Relaxed structures: Au3In with Ga on 2 of 6 In sites

The cell and atoms relaxed within their starting symmetry. The learned potential PET-MAD chose the sites of any additives.

The crystal (Au18Ga2In4), relaxed in r2SCAN:
{"group": "P-1", "cell": {"a": 7.01, "b": 7.522, "c": 9.238, "alpha": 79.74, "beta": 83.79, "gamma": 65.2}, "sites": [["Au", "2i", 0.0082, 0.8626, 0.6365], ["Au", "2i", 0.0585, 0.1776, 0.0492], ["Au", "2i", 0.1857, 0.7831, 0.2012], ["Au", "2i", 0.1997, 0.5178, 0.4726], ["Au", "2i", 0.2066, 0.1338, 0.621], ["Au", "2i", 0.3087, 0.4599, 0.0262], ["Au", "2i", 0.3806, 0.1855, 0.3003], ["Au", "2i", 0.4157, 0.5491, 0.7207], ["Au", "2i", 0.4363, 0.1397, 0.8632], ["Ga", "2i", 0.3133, 0.8446, 0.9125], ["In", "2i", 0.0399, 0.4789, 0.7791], ["In", "2i", 0.394, 0.8062, 0.4437]]}
